Relaxed structures: Ge/GaAs0.375P0.625 on GaAs(110)

Each layer is strained to the substrate's lattice, and an alloy is one quasirandom cell.

A superlattice of the two layers (As12Ga32Ge64P20), relaxed in r2SCAN:
128
Lattice="7.9917 0 0 0 11.302 0 0 0 31.4086" pbc="T T T"
Ge 3.997 0.044 1.002
Ge 7.991 0.044 1.002
Ge 1.998 4.259 0.958
Ge 5.994 4.262 0.965
Ge 3.998 5.69 0.978
Ge 7.99 5.69 0.978
Ge 1.998 9.92 0.969
Ge 5.994 9.921 0.956
Ge 0.002 1.512 2.975
Ge 3.994 1.512 2.975
Ge 1.998 2.934 3.007
Ge 5.994 2.929 3.009
Ge 0.002 7.155 2.962
Ge 3.994 7.155 2.962
Ge 1.998 8.578 3.005
Ge 5.994 8.574 2.992
Ge 0 0.086 4.973
Ge 3.996 0.086 4.973
Ge 1.998 4.327 5.007
Ge 5.994 4.326 5.009
Ge 0 5.74 4.972
Ge 3.996 5.74 4.972
Ge 1.998 9.973 5.008
Ge 5.994 9.973 4.997
Ge -0.001 1.496 6.977
Ge 3.996 1.496 6.977
Ge 1.998 2.911 6.998
Ge 5.994 2.912 7.004
Ge -0.001 7.15 6.978
Ge 3.997 7.15 6.978
Ge 1.998 8.563 7.004
Ge 5.994 8.564 6.998
Ge 0 0.084 8.978
Ge 3.996 0.084 8.978
Ge 1.998 4.326 8.993
Ge 5.994 4.325 9.004
Ge 0 5.739 8.98
Ge 3.996 5.739 8.98
Ge 1.998 9.972 9.005
Ge 5.994 9.971 9.002
Ge 0.001 1.502 10.969
Ge 3.995 1.502 10.969
Ge 1.998 2.916 10.99
Ge 5.994 2.914 11.006
Ge 0.001 7.146 10.984
Ge 3.995 7.146 10.984
Ge 1.998 8.564 11.011
Ge 5.994 8.561 11.008
Ge 3.999 0.108 12.971
Ge 7.989 0.108 12.971
Ge 1.998 4.326 12.994
Ge 5.994 4.329 13.013
Ge 0 5.747 12.989
Ge 3.996 5.747 12.99
Ge 1.998 9.991 13.009
Ge 5.994 9.993 13.002
Ge 1.998 2.846 14.95
Ge 4 1.431 15.022
Ge 7.987 1.431 15.022
Ge 5.994 2.875 14.999
Ge 4.004 7.103 15.023
Ge 7.983 7.103 15.023
Ge 1.998 8.515 14.979
Ge 5.994 8.531 14.977
P 1.998 9.813 16.946
Ga 0 11.174 16.907
Ga 3.996 11.174 16.907
As 1.998 4.233 16.966
P 5.994 4.221 16.952
Ga 4.051 5.632 16.969
Ga 7.936 5.632 16.969
P 5.994 9.818 16.961
Ga 5.994 2.767 18.822
Ga 1.998 8.344 18.826
As 4.014 1.312 18.886
As 7.974 1.312 18.886
Ga 1.998 2.711 18.873
P 4.011 7.016 18.902
P 7.976 7.016 18.902
Ga 5.994 8.392 18.884
As 1.998 4.191 20.816
As 5.994 4.194 20.813
Ga 3.998 5.642 20.836
Ga 7.99 5.642 20.836
As 1.998 9.803 20.808
P 5.994 9.797 20.822
Ga 4.05 11.196 20.87
Ga 7.937 11.196 20.87
Ga 1.998 2.659 22.736
Ga 5.994 8.386 22.738
P 4.01 1.318 22.766
P 7.977 1.318 22.766
Ga 5.994 2.707 22.777
P 4.009 7.02 22.765
P 7.978 7.02 22.765
Ga 1.998 8.345 22.774
As 1.998 4.192 24.645
P 5.994 4.193 24.635
P 1.998 9.797 24.638
P 5.994 9.8 24.641
Ga 3.998 11.151 24.634
Ga 7.99 11.151 24.634
Ga 4.047 5.595 24.663
Ga 7.941 5.595 24.663
Ga 5.994 2.782 26.529
Ga 1.998 8.359 26.526
As 4.012 1.32 26.595
As 7.975 1.32 26.595
Ga 1.998 2.731 26.591
P 4.01 7.02 26.578
P 7.977 7.02 26.578
Ga 5.994 8.405 26.572
As 1.998 4.193 28.531
As 5.994 4.193 28.512
Ga 3.997 5.633 28.52
Ga 7.99 5.633 28.52
As 1.998 9.791 28.509
P 5.994 9.782 28.514
Ga 4.047 11.176 28.576
Ga 7.94 11.176 28.576
P 4.004 1.351 30.444
P 7.983 1.351 30.444
P 4.001 7.034 30.441
P 7.986 7.034 30.441
Ga 1.998 2.707 30.484
Ga 5.994 2.723 30.482
Ga 1.998 8.37 30.495
Ga 5.994 8.404 30.451
